Relaxed point defects in Ge2AsTe6 (C2/c)

Each is one defect in a periodic cell, named by the atoms that it adds and removes. Nearby atoms may have rearranged, and its site needn't be the most stable one. Unless it was free, the lattice is the bulk crystal's, which may come from another functional.

One interstitial Cl atom (As8ClGe16Te48), relaxed in r2SCAN+rVV10 with the lattice free:
73
Lattice="-3.3899 -11.5697 6.3321 -6.8051 0.1167 12.8537 -20.7793 -23.1232 12.5141" pbc="T T T"
Te -3.265 -3.155 2.77
Te -5.252 -4.527 5.855
Te -4.899 -8.373 6.094
Ge -7.17 -6.622 6.255
Ge -6.498 -10.659 6.543
Te -8.75 -8.982 6.725
As -11.162 -12.436 7.756
Te -6.609 -3.169 9.013
Te -6.874 -6.843 9.083
Te -13.092 -16.188 9.239
Te -6.01 -10.48 9.337
Ge -9.072 -16.174 9.369
Ge -8.175 -12.447 9.71
Te -10.299 -10.329 9.927
Te -10.526 -14.01 9.957
Te -15.616 -21.889 12.071
Te -8.55 -4.439 12.185
Te -8.376 -8.212 12.287
Te -14.693 -18.32 12.441
Ge -10.619 -6.547 12.445
Te -19.848 -22.13 12.591
Te -7.752 -12.451 12.565
Te -12.753 -16.345 12.786
Ge -9.933 -10.537 12.83
Te -12.222 -8.834 12.97
Te -11.894 -12.671 13.182
As -14.645 -12.461 14.083
Te -17.082 -20.499 15.228
Te -17.274 -24.163 15.259
Cl -10.063 -6.463 15.342
Ge -19.375 -22.099 15.48
Ge -12.298 -16.39 15.644
Te -16.358 -16.205 15.668
Te -21.547 -24.092 15.846
Te -9.433 -10.543 15.751
Te -14.49 -18.271 16.036
Ge -11.522 -12.53 16.036
Te -12 -8.512 15.978
Ge -18.474 -18.202 16.113
Te -20.658 -27.655 16.227
Te -13.877 -14.092 16.206
Te -13.733 -10.644 16.402
As -16.313 -22.328 17.094
As -23.207 -27.857 17.346
Te -18.748 -25.646 18.391
Te -19.023 -21.903 18.399
Ge -21.03 -23.954 18.701
Te -18.024 -18.2 18.939
Te -11.099 -12.534 18.955
Ge -20.243 -27.893 19.147
Te -23.217 -22.005 19.077
Te -16.196 -16.129 19.274
Te -22.3 -30.027 19.444
Te -22.568 -26.262 19.359
Te -15.343 -12.652 19.652
As -24.782 -29.534 20.667
Te -20.663 -24.207 21.575
Te -20.446 -20.405 21.779
Ge -22.778 -22.023 21.894
Te -24.851 -24.091 22.266
Te -23.974 -27.686 22.538
Ge -21.964 -18.155 22.501
Te -17.923 -18.053 22.453
Te -24.192 -31.358 22.618
As -26.68 -27.878 23.674
As -19.929 -21.976 23.92
Te -22.126 -25.547 24.913
Ge -24.461 -23.977 25.027
Te -25.689 -30.02 25.74
Ge -23.628 -27.787 25.682
Te -25.937 -26.237 25.759
As -28.133 -29.733 26.732
Te -27.68 -31.316 28.905
